Relaxed surfaces of MoCr2O6 (P42/mnm)

Miller indices refer to the conventional cell with roughly a = 4.6 Å, c = 8.8 Å. A slab's termination, or an adsorbate's site, needn't be the most stable one. Unless it was free, the lattice is the bulk crystal's, which may come from another functional.

A (100) slab with O2H added as an adsorbate (Cr16HMo8O50, net moment 1 μB), relaxed in r2SCAN+U with the first 24 atoms held:
75
Lattice="-9.1641 0 0 -4.5821 -8.8518 0 0 0 23.285" pbc="T T F"
O -8.474 -7.46 5.977
O -3.892 -7.46 5.977
O -8.521 -4.424 6
O -3.939 -4.423 6
O -8.48 -1.39 5.973
O -3.899 -1.391 5.973
Cr -9.104 -5.843 6.994
Cr -4.523 -5.842 6.994
Cr -9.104 -3.007 6.994
Cr -4.522 -3.007 6.994
Mo -8.936 0.001 6.988
Mo -4.353 0 6.988
O -10.142 -7.462 7.743
O -5.56 -7.461 7.743
O -5.557 -1.389 7.748
O -0.976 -1.389 7.746
O -10.123 -4.426 7.846
O -5.541 -4.426 7.846
O -7.778 -5.849 8.369
O -3.196 -5.849 8.369
O -7.778 -3 8.369
O -3.196 -3.001 8.369
O -7.749 0 8.354
O -3.166 0 8.354
Cr -11.361 -7.362 9.191
Cr -6.785 -7.36 9.222
Cr -6.791 -1.496 9.209
Cr -2.199 -1.481 9.213
Mo -11.417 -4.417 9.279
Mo -6.831 -4.431 9.294
O -5.859 -8.845 10.115
O -10.502 -5.853 10.1
O -5.897 -5.841 10.148
O -10.492 -3.001 10.112
O -5.913 -3.016 10.134
O -5.891 -0.004 10.078
O -8.228 -7.407 10.632
O -3.632 -1.438 10.619
O -12.756 -7.399 10.66
O -8.197 -4.44 10.662
O -3.568 -4.413 10.711
O -8.215 -1.444 10.683
Mo -9.112 -8.847 11.442
Mo -13.629 -8.821 11.455
Cr -9.146 -5.875 11.585
Cr -4.444 -5.888 11.629
Cr -9.13 -3.018 11.61
Cr -4.467 -2.911 11.609
O -10.047 -7.462 12.394
O -5.491 -1.401 12.397
O -0.859 -1.434 12.396
O -5.443 -7.465 12.464
O -10.128 -4.441 12.473
O -5.364 -4.42 12.543
O -3.183 -0.026 12.799
O -7.803 -0.022 12.909
O -3.146 -5.862 13.043
O -7.821 -5.843 12.982
O -7.818 -3.097 13.007
O -3.242 -2.826 13.065
Cr -2.149 -1.474 13.64
Cr -6.881 -7.45 13.732
Cr -11.317 -7.488 13.777
Mo -6.647 -4.451 13.83
Cr -6.812 -1.457 13.771
Mo -11.218 -4.543 14.1
O -10.537 -2.96 14.63
O -10.411 -5.976 14.745
O -6.296 -5.889 14.83
O -1.877 -0.173 14.774
O -6.227 -0.063 14.796
O -6.276 -3.061 14.871
O -3.68 -4.485 15.19
O -2.799 -4.419 16.319
H -2.79 -3.464 16.521

A (100) slab with O2H added as an adsorbate (Cr16HMo8O50, net moment 1 μB), relaxed in r2SCAN+U with the first 24 atoms held:
75
Lattice="-9.1641 0 0 -4.5821 -8.8518 0 0 0 23.285" pbc="T T F"
O -8.474 -7.46 5.977
O -3.892 -7.46 5.977
O -8.521 -4.424 6
O -3.939 -4.423 6
O -8.48 -1.39 5.973
O -3.899 -1.391 5.973
Cr -9.104 -5.843 6.994
Cr -4.523 -5.842 6.994
Cr -9.104 -3.007 6.994
Cr -4.522 -3.007 6.994
Mo -8.936 0.001 6.988
Mo -4.353 0 6.988
O -10.142 -7.462 7.743
O -5.56 -7.461 7.743
O -5.557 -1.389 7.748
O -0.976 -1.389 7.746
O -10.123 -4.426 7.846
O -5.541 -4.426 7.846
O -7.778 -5.849 8.369
O -3.196 -5.849 8.369
O -7.778 -3 8.369
O -3.196 -3.001 8.369
O -7.749 0 8.354
O -3.166 0 8.354
Cr -11.366 -7.372 9.213
Cr -6.785 -7.362 9.215
Cr -6.786 -1.488 9.221
Cr -2.201 -1.485 9.206
Mo -11.415 -4.426 9.274
Mo -6.833 -4.423 9.287
O -5.888 -8.851 10.102
O -10.495 -5.852 10.11
O -5.904 -5.842 10.122
O -10.49 -2.997 10.101
O -5.903 -3.01 10.138
O -5.86 -0.007 10.105
O -12.783 -7.44 10.626
O -8.209 -7.412 10.685
O -8.188 -4.424 10.667
O -3.577 -4.42 10.683
O -8.2 -1.425 10.664
O -3.607 -1.44 10.671
Mo -9.113 -0.006 11.485
Mo -4.497 -0.005 11.472
Cr -4.451 -5.932 11.566
Cr -9.138 -5.847 11.606
Cr -9.126 -2.973 11.582
Cr -4.466 -2.951 11.611
O -10.059 -7.451 12.41
O -5.475 -7.426 12.4
O -10.1 -4.398 12.432
O -5.466 -1.398 12.45
O -0.894 -1.409 12.411
O -5.386 -4.446 12.495
O -12.395 -8.819 12.898
O -7.813 -8.849 12.917
O -3.143 -5.954 12.934
O -7.822 -5.764 13.013
O -7.82 -3.02 13.009
O -3.219 -3.011 13.065
Cr -6.863 -1.412 13.746
Cr -11.331 -7.36 13.752
Cr -6.814 -7.416 13.76
Mo -6.632 -4.422 13.806
Cr -2.191 -1.397 13.786
Mo -11.265 -4.401 14.005
O -10.4 -5.882 14.553
O -6.216 -8.804 14.779
O -10.943 -8.712 14.782
O -6.209 -5.831 14.84
O -10.597 -2.96 14.792
O -6.222 -2.998 14.799
O -3.493 -4.915 15.281
H -4.547 -6.439 15.477
O -3.571 -6.319 15.499

A (100) slab with O2H added as an adsorbate (Cr16HMo8O50, net moment 1 μB), relaxed in r2SCAN+U with the first 24 atoms held:
75
Lattice="-9.1641 0 0 -4.5821 -8.8518 0 0 0 23.285" pbc="T T F"
O -8.474 -7.46 5.977
O -3.892 -7.46 5.977
O -8.521 -4.424 6
O -3.939 -4.423 6
O -8.48 -1.39 5.973
O -3.899 -1.391 5.973
Cr -9.104 -5.843 6.994
Cr -4.523 -5.842 6.994
Cr -9.104 -3.007 6.994
Cr -4.522 -3.007 6.994
Mo -8.936 0.001 6.988
Mo -4.353 0 6.988
O -10.142 -7.462 7.743
O -5.56 -7.461 7.743
O -5.557 -1.389 7.748
O -0.976 -1.389 7.746
O -10.123 -4.426 7.846
O -5.541 -4.426 7.846
O -7.778 -5.849 8.369
O -3.196 -5.849 8.369
O -7.778 -3 8.369
O -3.196 -3.001 8.369
O -7.749 0 8.354
O -3.166 0 8.354
Cr -11.374 -7.369 9.213
Cr -6.773 -7.362 9.201
Cr -6.785 -1.489 9.219
Cr -2.207 -1.481 9.22
Mo -11.413 -4.417 9.275
Mo -6.832 -4.42 9.286
O -5.89 -8.85 10.107
O -10.498 -5.853 10.114
O -5.903 -5.848 10.111
O -10.485 -3 10.114
O -5.906 -3.014 10.128
O -5.855 -0.01 10.099
O -12.782 -7.454 10.635
O -8.189 -7.381 10.662
O -8.18 -4.418 10.696
O -3.586 -4.42 10.658
O -8.194 -1.427 10.672
O -3.635 -1.434 10.689
Mo -9.073 -8.774 11.45
Cr -4.456 -5.933 11.539
Mo -9.115 -0.023 11.5
Cr -9.152 -5.837 11.607
Cr -9.118 -2.961 11.615
Cr -4.455 -2.955 11.608
O -10.076 -7.518 12.43
O -5.465 -7.428 12.413
O -5.478 -1.452 12.417
O -0.921 -1.413 12.412
O -5.417 -4.468 12.468
O -10.076 -4.392 12.451
O -3.108 -5.878 12.872
O -7.83 -0.019 12.919
O -3.247 -0.023 12.906
O -7.83 -5.761 13.012
O -7.852 -2.956 13.108
O -3.236 -3.023 13.057
Cr -6.743 -1.458 13.699
Cr -11.463 -7.387 13.804
Cr -6.825 -7.45 13.761
Mo -6.618 -4.47 13.811
Cr -2.23 -1.441 13.778
Mo -11.276 -4.487 13.998
O -10.387 -5.927 14.581
O -6.117 -3.026 14.731
O -6.248 -8.828 14.778
O -10.683 -3.008 14.789
O -6.353 -0.198 14.782
O -6.203 -5.863 14.853
O -3.513 -5.039 15.283
H -4.575 -6.573 15.372
O -3.597 -6.472 15.374

A (100) slab with O2H added as an adsorbate (Cr16HMo8O50, net moment 1 μB), relaxed in r2SCAN+U with the first 24 atoms held:
75
Lattice="-9.1641 0 0 -4.5821 -8.8518 0 0 0 23.285" pbc="T T F"
O -8.474 -7.46 5.977
O -3.892 -7.46 5.977
O -8.521 -4.424 6
O -3.939 -4.423 6
O -8.48 -1.39 5.973
O -3.899 -1.391 5.973
Cr -9.104 -5.843 6.994
Cr -4.523 -5.842 6.994
Cr -9.104 -3.007 6.994
Cr -4.522 -3.007 6.994
Mo -8.936 0.001 6.988
Mo -4.353 0 6.988
O -10.142 -7.462 7.743
O -5.56 -7.461 7.743
O -5.557 -1.389 7.748
O -0.976 -1.389 7.746
O -10.123 -4.426 7.846
O -5.541 -4.426 7.846
O -7.778 -5.849 8.369
O -3.196 -5.849 8.369
O -7.778 -3 8.369
O -3.196 -3.001 8.369
O -7.749 0 8.354
O -3.166 0 8.354
Cr -11.364 -7.361 9.19
Cr -6.787 -7.367 9.227
Cr -6.788 -1.491 9.211
Cr -2.204 -1.478 9.225
Mo -11.413 -4.413 9.277
Mo -6.833 -4.429 9.285
O -10.504 -5.855 10.103
O -5.899 -5.846 10.134
O -10.481 -3 10.11
O -5.912 -3.015 10.129
O -5.89 0.001 10.08
O -1.279 0 10.13
O -12.763 -7.416 10.65
O -8.224 -7.417 10.646
O -3.635 -1.432 10.638
O -8.186 -4.448 10.664
O -3.58 -4.401 10.687
O -8.194 -1.426 10.702
Mo -13.633 -8.82 11.482
Mo -9.142 -8.836 11.469
Cr -9.141 -5.886 11.582
Cr -4.459 -5.889 11.578
Cr -9.1 -3.005 11.602
Cr -4.473 -2.908 11.603
O -10.067 -7.494 12.435
O -10.086 -4.419 12.429
O -0.872 -1.454 12.417
O -5.507 -1.411 12.391
O -5.455 -7.448 12.453
O -5.379 -4.427 12.51
O -3.199 -0.043 12.827
O -3.096 -5.826 12.911
O -12.424 -8.845 12.958
O -7.824 -5.839 12.997
O -7.806 -3.097 13.025
O -3.278 -2.857 13.102
Cr -6.89 -7.451 13.721
Cr -2.167 -1.48 13.667
Mo -6.634 -4.441 13.816
Cr -6.794 -1.408 13.803
Cr -11.404 -7.4 13.859
Mo -11.222 -4.542 14.006
O -10.321 -5.91 14.659
O -10.632 -2.999 14.691
O -6.23 -5.916 14.806
O -1.838 -0.162 14.76
O -6.239 -0.047 14.817
O -6.212 -3.076 14.85
O -3.471 -4.974 15.313
H -4.594 -6.458 15.371
O -3.611 -6.399 15.427

A (100) slab with O2H added as an adsorbate (Cr16HMo8O50, net moment 1 μB), relaxed in r2SCAN+U with the first 24 atoms held:
75
Lattice="-9.1641 0 0 -4.5821 -8.8518 0 0 0 23.285" pbc="T T F"
O -8.474 -7.46 5.977
O -3.892 -7.46 5.977
O -8.521 -4.424 6
O -3.939 -4.423 6
O -8.48 -1.39 5.973
O -3.899 -1.391 5.973
Cr -9.104 -5.843 6.994
Cr -4.523 -5.842 6.994
Cr -9.104 -3.007 6.994
Cr -4.522 -3.007 6.994
Mo -8.936 0.001 6.988
Mo -4.353 0 6.988
O -10.142 -7.462 7.743
O -5.56 -7.461 7.743
O -5.557 -1.389 7.748
O -0.976 -1.389 7.746
O -10.123 -4.426 7.846
O -5.541 -4.426 7.846
O -7.778 -5.849 8.369
O -3.196 -5.849 8.369
O -7.778 -3 8.369
O -3.196 -3.001 8.369
O -7.749 0 8.354
O -3.166 0 8.354
Cr -11.379 -7.36 9.211
Cr -6.787 -7.357 9.21
Cr -6.814 -1.496 9.241
Cr -2.196 -1.489 9.199
Mo -11.416 -4.423 9.277
Mo -6.825 -4.424 9.281
O -10.494 -5.848 10.11
O -5.899 -5.84 10.127
O -10.482 -3 10.095
O -5.874 -0.003 10.104
O -1.317 -0.002 10.125
O -5.903 -3.023 10.151
O -12.753 -7.364 10.614
O -3.63 -1.457 10.642
O -8.235 -7.407 10.663
O -8.185 -4.454 10.656
O -3.564 -4.395 10.711
O -8.184 -1.489 10.669
Mo -4.508 -0.019 11.422
Mo -13.693 -8.819 11.458
Cr -9.142 -5.864 11.589
Cr -4.447 -5.924 11.578
Cr -9.09 -2.995 11.559
Cr -4.478 -2.932 11.629
O -10.043 -7.462 12.427
O -10.112 -4.422 12.439
O -0.868 -1.499 12.411
O -5.479 -1.382 12.442
O -5.469 -7.358 12.455
O -5.365 -4.43 12.544
O -3.179 -0.027 12.82
O -12.411 -8.833 12.92
O -3.11 -5.942 12.956
O -7.826 -5.794 13.012
O -7.8 -3.059 13.006
O -3.254 -2.88 13.125
Cr -11.332 -7.405 13.733
Cr -6.869 -7.426 13.721
Cr -2.138 -1.46 13.66
Cr -6.868 -1.426 13.741
Mo -6.632 -4.432 13.827
Mo -11.21 -4.478 14.018
O -10.369 -5.908 14.635
O -10.578 -2.975 14.72
O -1.789 -0.142 14.745
O -10.917 -8.735 14.777
O -6.249 -5.878 14.848
O -6.25 -3.02 14.836
O -3.487 -4.885 15.279
H -4.622 -6.341 15.457
O -3.641 -6.276 15.517

A (100) slab with OH added as an adsorbate (Cr16HMo8O49, net moment 1 μB), relaxed in r2SCAN+U with the first 24 atoms held:
74
Lattice="-9.1641 0 0 -4.5821 -8.8518 0 0 0 23.285" pbc="T T F"
O -8.474 -7.46 5.977
O -3.892 -7.46 5.977
O -8.521 -4.424 6
O -3.939 -4.423 6
O -8.48 -1.39 5.973
O -3.899 -1.391 5.973
Cr -9.104 -5.843 6.994
Cr -4.523 -5.842 6.994
Cr -9.104 -3.007 6.994
Cr -4.522 -3.007 6.994
Mo -8.936 0.001 6.988
Mo -4.353 0 6.988
O -10.142 -7.462 7.743
O -5.56 -7.461 7.743
O -5.557 -1.389 7.748
O -0.976 -1.389 7.746
O -10.123 -4.426 7.846
O -5.541 -4.426 7.846
O -7.778 -5.849 8.369
O -3.196 -5.849 8.369
O -7.778 -3 8.369
O -3.196 -3.001 8.369
O -7.749 0 8.354
O -3.166 0 8.354
Cr -11.357 -7.369 9.214
Cr -6.816 -7.363 9.245
Cr -6.785 -1.484 9.213
Cr -2.22 -1.494 9.22
Mo -11.418 -4.428 9.276
Mo -6.824 -4.425 9.261
O -10.458 -8.85 10.133
O -10.469 -5.844 10.1
O -5.892 -5.837 10.118
O -10.474 -3.009 10.107
O -5.898 -3.004 10.109
O -1.301 -0.003 10.105
O -12.779 -7.424 10.662
O -8.17 -7.391 10.695
O -8.155 -4.408 10.665
O -3.57 -4.445 10.697
O -3.573 -1.504 10.674
O -8.202 -1.412 10.65
Mo -13.722 -8.843 11.462
Cr -9.037 -5.895 11.544
Cr -9.068 -2.93 11.538
Mo -4.556 -0.077 11.516
Cr -4.499 -5.917 11.575
Cr -4.521 -2.935 11.582
O -5.508 -7.435 12.392
O -10.074 -7.33 12.383
O -10.034 -4.392 12.43
O -0.894 -1.414 12.409
O -5.437 -4.446 12.463
O -5.52 -1.494 12.489
O -12.403 -8.812 12.897
O -7.873 -8.84 13.001
O -3.256 -3.073 13.049
O -7.786 -2.993 12.963
O -3.284 -5.918 13.104
O -7.845 -5.789 13.068
Cr -11.315 -7.393 13.647
Cr -6.801 -7.432 13.783
Mo -11.196 -4.395 13.801
Mo -6.629 -4.43 13.816
Cr -2.232 -1.422 13.772
Cr -7.069 -1.411 13.926
O -10.816 -8.712 14.669
O -10.689 -5.845 14.719
O -1.537 -0.014 14.742
O -6.14 -5.824 14.807
O -6.244 -3.025 14.828
O -1.59 -3.047 14.846
H -9.087 -0.729 15.012
O -8.367 -1.414 15.086

A (100) slab with OH added as an adsorbate (Cr16HMo8O49, net moment 1 μB), relaxed in r2SCAN+U with the first 24 atoms held:
74
Lattice="-9.1641 0 0 -4.5821 -8.8518 0 0 0 23.285" pbc="T T F"
O -8.474 -7.46 5.977
O -3.892 -7.46 5.977
O -8.521 -4.424 6
O -3.939 -4.423 6
O -8.48 -1.39 5.973
O -3.899 -1.391 5.973
Cr -9.104 -5.843 6.994
Cr -4.523 -5.842 6.994
Cr -9.104 -3.007 6.994
Cr -4.522 -3.007 6.994
Mo -8.936 0.001 6.988
Mo -4.353 0 6.988
O -10.142 -7.462 7.743
O -5.56 -7.461 7.743
O -5.557 -1.389 7.748
O -0.976 -1.389 7.746
O -10.123 -4.426 7.846
O -5.541 -4.426 7.846
O -7.778 -5.849 8.369
O -3.196 -5.849 8.369
O -7.778 -3 8.369
O -3.196 -3.001 8.369
O -7.749 0 8.354
O -3.166 0 8.354
Cr -11.359 -7.372 9.22
Cr -6.809 -7.37 9.24
Cr -6.785 -1.479 9.217
Cr -2.21 -1.482 9.222
Mo -11.408 -4.428 9.266
Mo -6.83 -4.425 9.265
O -10.461 -8.849 10.112
O -10.468 -5.848 10.105
O -5.896 -5.844 10.109
O -10.477 -3.008 10.109
O -5.891 -3.003 10.096
O -1.285 -0.002 10.107
O -12.761 -7.438 10.705
O -8.18 -7.442 10.688
O -8.149 -4.422 10.685
O -3.575 -4.445 10.672
O -8.186 -1.405 10.676
O -3.583 -1.418 10.667
Cr -4.476 -2.947 11.53
Mo -9.141 0 11.502
Cr -9.058 -5.92 11.552
Cr -4.511 -5.902 11.566
Cr -9.065 -2.933 11.561
Mo -4.598 -0.057 11.565
O -10.07 -7.419 12.402
O -5.519 -7.414 12.385
O -10.021 -4.417 12.436
O -5.454 -4.403 12.441
O -5.459 -1.436 12.365
O -0.922 -1.428 12.405
O -12.514 -8.85 13.02
O -3.254 -3.053 13.008
O -7.813 -2.964 13.016
O -3.275 -0.002 12.99
O -7.856 -5.801 13.078
O -3.279 -5.84 13.053
Cr -11.408 -7.445 13.754
Cr -6.798 -7.437 13.785
Mo -11.22 -4.446 13.786
Mo -6.641 -4.43 13.809
Cr -2.259 -1.448 13.77
Cr -7.245 -1.42 14.161
O -6.165 -0.122 14.657
O -10.74 -5.862 14.769
O -6.11 -5.835 14.771
O -1.667 -3.071 14.832
O -1.571 -0.029 14.754
O -6.327 -3.08 14.906
H -9.279 -0.763 15.167
O -8.519 -1.4 15.322

A (100) slab with O added as an adsorbate (Cr16Mo8O49, net moment 2 μB), relaxed in r2SCAN+U with the first 24 atoms held:
73
Lattice="-9.1641 0 0 -4.5821 -8.8518 0 0 0 23.285" pbc="T T F"
O -8.474 -7.46 5.977
O -3.892 -7.46 5.977
O -8.521 -4.424 6
O -3.939 -4.423 6
O -8.48 -1.39 5.973
O -3.899 -1.391 5.973
Cr -9.104 -5.843 6.994
Cr -4.523 -5.842 6.994
Cr -9.104 -3.007 6.994
Cr -4.522 -3.007 6.994
Mo -8.936 0.001 6.988
Mo -4.353 0 6.988
O -10.142 -7.462 7.743
O -5.56 -7.461 7.743
O -5.557 -1.389 7.748
O -0.976 -1.389 7.746
O -10.123 -4.426 7.846
O -5.541 -4.426 7.846
O -7.778 -5.849 8.369
O -3.196 -5.849 8.369
O -7.778 -3 8.369
O -3.196 -3.001 8.369
O -7.749 0 8.354
O -3.166 0 8.354
Cr -11.365 -7.372 9.217
Cr -6.795 -7.368 9.219
Cr -6.777 -1.476 9.223
Cr -2.232 -1.486 9.238
Mo -11.409 -4.427 9.268
Mo -6.826 -4.418 9.263
O -10.466 -5.849 10.092
O -5.899 -5.845 10.107
O -10.479 -3.008 10.114
O -5.885 -3.002 10.104
O -5.879 -0.003 10.111
O -1.286 0.001 10.111
O -12.776 -7.441 10.674
O -8.157 -7.435 10.658
O -8.148 -4.398 10.675
O -3.572 -4.444 10.685
O -8.171 -1.403 10.724
O -3.597 -1.42 10.68
Mo -4.574 -8.837 11.499
Cr -9.036 -5.905 11.523
Cr -4.478 -2.937 11.541
Mo -9.18 -8.798 11.569
Cr -4.504 -5.919 11.565
Cr -9.081 -2.939 11.573
O -10.013 -7.408 12.343
O -5.515 -7.431 12.422
O -10.033 -4.448 12.427
O -5.451 -4.431 12.431
O -5.487 -1.432 12.408
O -0.917 -1.427 12.41
O -12.486 -8.787 13.03
O -7.825 -5.8 13.009
O -3.255 -3.086 13.044
O -3.265 -0.012 12.97
O -3.283 -5.899 13.054
O -7.866 -2.998 13.067
Cr -6.838 -7.431 13.809
Mo -11.222 -4.448 13.783
Mo -6.639 -4.405 13.792
Cr -6.831 -1.377 13.766
Cr -2.232 -1.428 13.787
Cr -11.945 -7.419 14.256
O -10.833 -8.712 14.728
O -10.866 -5.868 14.82
O -6.247 -5.773 14.844
O -10.728 -3.081 14.796
O -6.155 -2.98 14.761
O -1.681 -0.019 14.796
O -3.894 -7.372 15.321

A (100) slab with O2H added as an adsorbate (Cr16HMo8O50, net moment 1 μB), relaxed in r2SCAN+U with the first 24 atoms held:
75
Lattice="-9.1641 0 0 -4.5821 -8.8518 0 0 0 23.285" pbc="T T F"
O -8.474 -7.46 5.977
O -3.892 -7.46 5.977
O -8.521 -4.424 6
O -3.939 -4.423 6
O -8.48 -1.39 5.973
O -3.899 -1.391 5.973
Cr -9.104 -5.843 6.994
Cr -4.523 -5.842 6.994
Cr -9.104 -3.007 6.994
Cr -4.522 -3.007 6.994
Mo -8.936 0.001 6.988
Mo -4.353 0 6.988
O -10.142 -7.462 7.743
O -5.56 -7.461 7.743
O -5.557 -1.389 7.748
O -0.976 -1.389 7.746
O -10.123 -4.426 7.846
O -5.541 -4.426 7.846
O -7.778 -5.849 8.369
O -3.196 -5.849 8.369
O -7.778 -3 8.369
O -3.196 -3.001 8.369
O -7.749 0 8.354
O -3.166 0 8.354
Cr -11.368 -7.374 9.219
Cr -6.784 -7.37 9.223
Cr -6.785 -1.481 9.222
Cr -2.209 -1.477 9.23
Mo -11.418 -4.422 9.263
Mo -6.832 -4.423 9.273
O -5.876 -8.85 10.13
O -10.488 -5.849 10.106
O -5.899 -5.849 10.117
O -10.482 -3 10.107
O -5.905 -3.01 10.118
O -5.867 -0.004 10.098
O -12.768 -7.452 10.668
O -8.194 -7.418 10.669
O -8.176 -4.425 10.671
O -3.588 -4.425 10.655
O -8.18 -1.408 10.693
O -3.615 -1.422 10.675
Mo -9.13 -8.822 11.515
Cr -4.467 -5.92 11.543
Mo -9.126 -0.002 11.539
Cr -9.108 -5.894 11.56
Cr -9.095 -2.942 11.556
Cr -4.471 -2.945 11.576
O -10.094 -7.459 12.392
O -5.464 -7.417 12.436
O -10.038 -4.393 12.425
O -5.475 -1.429 12.408
O -0.912 -1.427 12.423
O -5.423 -4.453 12.455
O -3.111 -5.834 12.894
O -3.244 0 12.926
O -7.835 -5.802 13.007
O -7.844 -3.021 13.031
O -3.253 -3.047 13.036
O -7.851 -0.007 13.003
Cr -6.812 -7.452 13.806
Mo -11.204 -4.504 13.839
Mo -6.665 -4.429 13.764
Cr -6.803 -1.438 13.758
Cr -2.256 -1.45 13.782
Cr -11.443 -7.432 13.937
O -10.661 -8.803 14.695
O -10.443 -5.89 14.658
O -1.59 -3.064 14.79
O -6.176 -3.035 14.779
O -1.701 -0.018 14.803
O -6.248 -5.789 14.866
O -12.789 -7.022 15.096
O -3.644 -5.654 15.499
H -4.622 -5.529 15.496

A (100) slab with O2H added as an adsorbate (Cr16HMo8O50, net moment 1 μB), relaxed in r2SCAN+U with the first 24 atoms held:
75
Lattice="-9.1641 0 0 -4.5821 -8.8518 0 0 0 23.285" pbc="T T F"
O -8.474 -7.46 5.977
O -3.892 -7.46 5.977
O -8.521 -4.424 6
O -3.939 -4.423 6
O -8.48 -1.39 5.973
O -3.899 -1.391 5.973
Cr -9.104 -5.843 6.994
Cr -4.523 -5.842 6.994
Cr -9.104 -3.007 6.994
Cr -4.522 -3.007 6.994
Mo -8.936 0.001 6.988
Mo -4.353 0 6.988
O -10.142 -7.462 7.743
O -5.56 -7.461 7.743
O -5.557 -1.389 7.748
O -0.976 -1.389 7.746
O -10.123 -4.426 7.846
O -5.541 -4.426 7.846
O -7.778 -5.849 8.369
O -3.196 -5.849 8.369
O -7.778 -3 8.369
O -3.196 -3.001 8.369
O -7.749 0 8.354
O -3.166 0 8.354
Cr -11.382 -7.368 9.238
Cr -6.782 -7.367 9.212
Cr -6.808 -1.483 9.246
Cr -2.199 -1.482 9.216
Mo -11.416 -4.427 9.261
Mo -6.832 -4.423 9.263
O -5.881 -8.85 10.118
O -10.472 -5.846 10.105
O -5.893 -5.844 10.1
O -10.478 -3.009 10.102
O -5.894 -3.007 10.118
O -5.866 -0.003 10.132
O -12.741 -7.372 10.67
O -8.18 -7.438 10.677
O -8.157 -4.444 10.668
O -3.575 -4.412 10.673
O -8.183 -1.483 10.692
O -3.598 -1.421 10.687
Mo -13.735 -8.844 11.512
Cr -9.08 -5.916 11.538
Cr -4.493 -5.91 11.545
Cr -9.084 -2.956 11.547
Mo -4.534 0 11.504
Cr -4.493 -2.943 11.552
O -10.058 -7.438 12.427
O -5.496 -7.338 12.434
O -10.044 -4.462 12.419
O -5.454 -4.406 12.444
O -0.908 -1.499 12.434
O -5.468 -1.416 12.438
O -12.447 -8.849 12.978
O -7.812 -8.84 12.975
O -7.856 -5.815 13.03
O -3.255 -3.042 13.039
O -3.263 -5.81 13.056
O -7.852 -3.05 13.056
Cr -6.84 -7.33 13.727
Cr -11.397 -7.44 13.778
Mo -11.204 -4.475 13.789
Mo -6.642 -4.379 13.792
Cr -2.279 -1.507 13.764
Cr -6.819 -1.404 13.781
O -10.882 -8.849 14.835
O -6.108 -8.823 14.785
O -10.734 -5.838 14.828
O -6.233 -5.795 14.82
O -10.718 -3.063 14.777
O -6.176 -3.018 14.835
H -5.184 -8.815 15.049
O -3.76 -1.482 15.391
O -3.881 -0.772 16.359

A (100) slab with O2H added as an adsorbate (Cr16HMo8O50, net moment 1 μB), relaxed in r2SCAN+U with the first 24 atoms held:
75
Lattice="-9.1641 0 0 -4.5821 -8.8518 0 0 0 23.285" pbc="T T F"
O -8.474 -7.46 5.977
O -3.892 -7.46 5.977
O -8.521 -4.424 6
O -3.939 -4.423 6
O -8.48 -1.39 5.973
O -3.899 -1.391 5.973
Cr -9.104 -5.843 6.994
Cr -4.523 -5.842 6.994
Cr -9.104 -3.007 6.994
Cr -4.522 -3.007 6.994
Mo -8.936 0.001 6.988
Mo -4.353 0 6.988
O -10.142 -7.462 7.743
O -5.56 -7.461 7.743
O -5.557 -1.389 7.748
O -0.976 -1.389 7.746
O -10.123 -4.426 7.846
O -5.541 -4.426 7.846
O -7.778 -5.849 8.369
O -3.196 -5.849 8.369
O -7.778 -3 8.369
O -3.196 -3.001 8.369
O -7.749 0 8.354
O -3.166 0 8.354
Cr -11.372 -7.374 9.229
Cr -6.784 -7.37 9.221
Cr -6.785 -1.482 9.223
Cr -2.205 -1.477 9.219
Mo -11.418 -4.428 9.262
Mo -6.832 -4.426 9.273
O -5.867 -8.848 10.098
O -10.482 -5.852 10.105
O -5.905 -5.842 10.116
O -10.488 -3.004 10.109
O -5.899 -3.003 10.119
O -5.877 -0.002 10.131
O -12.779 -7.43 10.674
O -8.18 -7.445 10.689
O -8.176 -4.427 10.671
O -3.588 -4.429 10.654
O -8.194 -1.435 10.671
O -3.604 -1.399 10.669
Mo -9.126 -8.847 11.538
Cr -4.465 -2.93 11.542
Mo -9.129 -0.028 11.514
Cr -9.097 -5.909 11.555
Cr -4.472 -5.907 11.575
Cr -9.109 -2.958 11.561
O -10.077 -7.423 12.423
O -5.475 -7.421 12.409
O -10.037 -4.46 12.429
O -5.463 -1.434 12.435
O -0.93 -1.391 12.392
O -5.421 -4.399 12.454
O -3.11 -3.013 12.892
O -7.826 -0.001 12.927
O -7.852 -8.846 13.003
O -7.841 -5.831 13.027
O -3.253 -5.803 13.034
O -7.835 -3.05 13.01
Cr -11.42 -7.401 13.783
Cr -6.804 -7.413 13.758
Mo -6.664 -4.422 13.761
Mo -11.207 -4.346 13.84
Cr -6.811 -1.399 13.805
Cr -2.279 -1.42 13.934
O -10.44 -2.961 14.653
O -1.497 -0.05 14.692
O -10.865 -8.831 14.803
O -10.765 -5.785 14.796
O -6.18 -5.816 14.78
O -6.238 -3.062 14.86
O -3.62 -1.837 15.098
H -4.619 -3.332 15.481
O -3.639 -3.209 15.487
